Relaxed structures: Fm-3m K2O(111) on P-3m1 Pd3P2S8(0001)

7 cells of K2O(111) on 3 of Pd3P2S8(0001), with [2-31] along [1-100]; the film is strained by +0.4% and +0.4% in the plane and −0.2% along its normal. The learned potential PET-MAD placed the film on the substrate, for up to three pairs of terminations. DFT then relaxed up to 6 Å on each side of the interface, with the rest of the substrate held and the rest of the film rigid, and the same atoms of each slab alone.

The interface (70 K, 35 O, 18 P, 27 Pd and 72 S atoms), relaxed in r2SCAN+rVV10:
222
Lattice="0 11.8874 0 -10.2948 -5.9437 0 0 0 53.76" pbc="T T F"
S -6.867 -3.965 6.707
S -3.435 1.979 6.707
S -0.004 7.923 6.707
P -6.863 -3.958 8.604
P -3.431 1.985 8.604
P 0 7.929 8.604
S -8.452 -4.874 9.672
S -6.861 -2.127 9.672
S -8.709 1.069 9.674
S -5.021 1.07 9.672
S -1.845 1.069 9.674
S -10.293 3.817 9.672
S -3.429 3.817 9.672
S -5.277 7.013 9.674
S -1.589 7.013 9.672
Pd -8.584 -2.967 11.026
Pd -5.146 -2.968 11.03
Pd -3.435 0 11.027
Pd -8.578 2.976 11.03
Pd -5.152 2.977 11.026
Pd -1.714 2.975 11.03
Pd -6.866 5.944 11.027
Pd -0.003 5.944 11.027
Pd -1.72 8.921 11.026
S -8.71 -1.062 12.379
S -5.019 -1.063 12.383
S -1.847 -1.062 12.379
S -6.862 2.13 12.379
S 0.001 2.13 12.379
S -8.451 4.881 12.383
S -5.279 4.881 12.379
S -1.588 4.881 12.383
S -3.431 8.074 12.379
P -3.432 -1.981 13.442
P -6.863 3.962 13.442
P 0 3.962 13.442
S -6.863 -3.962 13.966
S -3.432 1.981 13.966
S 0 7.925 13.966
S -3.432 -1.981 15.348
S -6.863 3.962 15.348
S 0 3.962 15.348
P -6.863 -3.962 15.871
P -3.432 1.981 15.871
P 0 7.925 15.871
S -8.449 -4.878 16.925
S -6.863 -2.131 16.925
S -8.709 1.065 16.925
S -5.018 1.065 16.925
S -1.845 1.065 16.925
S -3.432 3.813 16.925
S -5.277 7.009 16.925
S -1.586 7.009 16.925
S 0 9.756 16.925
Pd -8.579 -2.972 18.287
Pd -5.147 -2.972 18.287
Pd -3.432 0 18.287
Pd -8.579 2.972 18.287
Pd -5.147 2.972 18.287
Pd -1.716 2.972 18.287
Pd -6.863 5.944 18.287
Pd 0 5.944 18.287
Pd -1.716 8.915 18.287
S -8.709 -1.065 19.648
S -5.018 -1.065 19.648
S -1.845 -1.066 19.648
S -6.863 2.131 19.648
S 0 2.131 19.648
S -8.449 4.878 19.648
S -5.277 4.878 19.648
S -1.586 4.878 19.648
S -3.432 8.075 19.648
P -3.432 -1.981 20.703
P -6.863 3.962 20.703
P 0 3.962 20.703
S -6.863 -3.962 21.226
S -3.432 1.981 21.226
S 0 7.925 21.226
S -3.432 -1.981 22.608
S -6.863 3.962 22.608
S 0 3.962 22.608
P -6.863 -3.962 23.132
P -3.432 1.981 23.132
P 0 7.925 23.132
S -6.852 -2.133 24.201
S -8.716 1.05 24.203
S -5.022 1.08 24.212
S -1.827 1.071 24.174
S -10.291 3.827 24.16
S -3.423 3.816 24.212
S -8.462 6.997 24.17
S -5.29 6.991 24.201
S -1.585 7.003 24.191
Pd -3.415 0.01 25.546
Pd -8.595 2.969 25.55
Pd -1.693 8.914 25.527
Pd -8.572 -2.984 25.553
Pd -5.144 2.981 25.586
Pd -1.712 2.958 25.558
Pd -6.892 5.948 25.551
Pd -0.006 5.944 25.573
Pd -5.146 8.892 25.558
S -10.28 -3.8 26.942
S -8.695 -1.089 26.884
S -4.986 -1.058 26.872
S -6.893 2.143 26.896
S -1.595 4.843 26.935
S -8.467 4.861 26.928
S -5.335 4.906 26.944
S -3.381 8.036 26.859
S -1.852 10.811 26.92
P -3.383 9.855 28.113
P -0.022 3.932 28.172
P -6.929 4.014 28.19
K -7.934 -3.861 29.561
K -6.497 -0.059 29.606
K -2.774 1.084 29.651
K -9.893 3.125 29.666
K -4.3 4.032 29.841
K -4.709 7.636 29.799
K -1.344 6.238 29.88
S -0.54 3.204 30.217
S -7.352 4.944 30.191
S -2.552 9.915 30.156
O -6.467 -2.444 31.227
O -4.822 1.644 31.218
O -9.529 1.165 31.341
O -7.938 6.045 31.292
O -1.179 2.212 31.396
O -1.462 10.153 31.402
O -3.499 6.007 31.453
K -8.757 -1.264 31.923
K -7.255 2.373 31.912
K -4.558 -0.842 32.078
K -10.292 -5.806 32.192
K -3.132 3.517 32.403
K -5.834 7.028 32.382
K -1.592 7.719 32.37
K -6.521 -2.39 34.003
K -9.363 1.039 34.023
K -4.958 1.722 34.006
K -0.5 2.707 34.043
K -7.861 5.147 34.014
K -3.484 6.045 34.135
K -2.019 10.342 34.096
O -8.898 -1.555 34.934
O -4.464 -0.762 34.945
O -0.029 0.117 34.933
O -7.37 2.671 34.925
O -2.965 3.49 35.023
O -5.968 6.886 35.007
O -1.546 7.804 35.028
K -8.387 -4.128 35.877
K -6.917 0.118 35.877
K -2.505 0.967 35.877
K -9.858 3.514 35.877
K -5.446 4.363 35.877
K -1.034 5.212 35.877
K -3.975 8.609 35.877
K -8.877 -1.581 37.701
K -4.465 -0.732 37.701
K -0.053 0.118 37.701
K -7.407 2.665 37.701
K -2.995 3.514 37.701
K -5.936 6.91 37.701
K -1.524 7.759 37.701
O -8.387 -4.128 38.613
O -6.917 0.118 38.613
O -2.505 0.967 38.613
O -9.858 3.514 38.613
O -5.446 4.363 38.613
O -1.034 5.212 38.613
O -3.975 8.609 38.613
K -6.426 -2.43 39.526
K -9.368 0.967 39.526
K -4.956 1.816 39.526
K -0.544 2.665 39.526
K -7.897 5.212 39.526
K -3.485 6.061 39.526
K -2.014 10.307 39.526
K -8.387 -4.128 41.35
K -6.917 0.118 41.35
K -2.505 0.967 41.35
K -9.858 3.514 41.35
K -5.446 4.363 41.35
K -1.034 5.212 41.35
K -3.975 8.609 41.35
O -6.424 -2.434 42.242
O -9.366 0.963 42.242
O -4.954 1.812 42.242
O -0.542 2.661 42.242
O -7.895 5.208 42.242
O -3.483 6.057 42.242
O -2.012 10.302 42.242
K -8.873 -1.579 43.149
K -4.461 -0.73 43.149
K -0.049 0.119 43.149
K -7.403 2.666 43.149
K -2.991 3.515 43.149
K -5.932 6.912 43.149
K -1.52 7.761 43.149
K -6.425 -2.433 44.971
K -9.367 0.964 44.971
K -4.955 1.813 44.971
K -0.542 2.662 44.971
K -7.896 5.209 44.971
K -3.484 6.058 44.971
K -2.013 10.304 44.971
O -8.872 -1.584 45.871
O -4.46 -0.735 45.871
O -0.048 0.114 45.871
O -7.401 2.661 45.871
O -2.989 3.511 45.871
O -5.931 6.907 45.871
O -1.518 7.756 45.871
K -8.382 -4.13 46.911
K -6.911 0.115 46.911
K -2.499 0.964 46.911
K -9.852 3.512 46.911
K -5.44 4.361 46.911
K -1.028 5.21 46.911
K -3.97 8.606 46.911

The strained slab of Fm-3m K2O(111) alone (70 K and 35 O atoms), relaxed in r2SCAN+rVV10:
105
Lattice="0 11.8874 0 -10.2948 -5.9437 0 0 0 30.24" pbc="T T F"
K -8.419 -4.163 6.867
K -6.948 0.082 6.867
K -2.536 0.932 6.867
K -9.889 3.479 6.867
K -5.477 4.328 6.867
K -1.065 5.177 6.867
K -4.007 8.573 6.867
O -6.457 -2.463 7.85
O -9.399 0.933 7.85
O -4.987 1.782 7.85
O -0.575 2.631 7.85
O -7.928 5.179 7.85
O -3.516 6.028 7.85
O -2.046 10.273 7.85
K -8.91 -1.614 8.749
K -4.498 -0.765 8.749
K -0.086 0.084 8.749
K -7.439 2.631 8.749
K -3.027 3.48 8.749
K -5.968 6.877 8.749
K -1.556 7.726 8.749
K -6.459 -2.461 10.573
K -9.4 0.936 10.573
K -4.988 1.785 10.573
K -0.576 2.634 10.573
K -7.929 5.181 10.573
K -3.517 6.03 10.573
K -2.047 10.276 10.573
O -8.909 -1.611 11.476
O -4.497 -0.762 11.476
O -0.085 0.087 11.476
O -7.439 2.635 11.476
O -3.027 3.484 11.476
O -5.968 6.88 11.476
O -1.556 7.729 11.476
K -8.419 -4.157 12.385
K -6.949 0.089 12.385
K -2.537 0.938 12.385
K -9.89 3.485 12.385
K -5.478 4.334 12.385
K -1.066 5.183 12.385
K -4.007 8.58 12.385
K -8.91 -1.61 14.209
K -4.498 -0.76 14.209
K -0.086 0.089 14.209
K -7.439 2.636 14.209
K -3.027 3.485 14.209
K -5.968 6.881 14.209
K -1.556 7.731 14.209
O -8.419 -4.157 15.121
O -6.949 0.089 15.121
O -2.537 0.938 15.121
O -9.89 3.485 15.121
O -5.478 4.334 15.121
O -1.066 5.183 15.121
O -4.007 8.58 15.121
K -6.458 -2.459 16.033
K -9.4 0.938 16.033
K -4.988 1.787 16.033
K -0.576 2.636 16.033
K -7.929 5.183 16.033
K -3.517 6.032 16.033
K -2.046 10.278 16.033
K -8.419 -4.157 17.857
K -6.949 0.089 17.857
K -2.537 0.938 17.857
K -9.89 3.485 17.857
K -5.478 4.334 17.857
K -1.066 5.183 17.857
K -4.007 8.58 17.857
O -6.456 -2.463 18.749
O -9.398 0.933 18.749
O -4.986 1.783 18.749
O -0.574 2.632 18.749
O -7.927 5.179 18.749
O -3.515 6.028 18.749
O -2.045 10.273 18.749
K -8.906 -1.608 19.656
K -4.494 -0.759 19.656
K -0.082 0.09 19.656
K -7.435 2.637 19.656
K -3.023 3.486 19.656
K -5.964 6.883 19.656
K -1.552 7.732 19.656
K -6.457 -2.462 21.478
K -9.399 0.934 21.478
K -4.987 1.784 21.478
K -0.575 2.633 21.478
K -7.928 5.18 21.478
K -3.516 6.029 21.478
K -2.045 10.275 21.478
O -8.904 -1.613 22.378
O -4.492 -0.764 22.378
O -0.08 0.085 22.378
O -7.433 2.632 22.378
O -3.021 3.482 22.378
O -5.963 6.878 22.378
O -1.551 7.727 22.378
K -8.414 -4.159 23.419
K -6.943 0.086 23.419
K -2.531 0.935 23.419
K -9.885 3.483 23.419
K -5.473 4.332 23.419
K -1.06 5.181 23.419
K -4.002 8.577 23.419
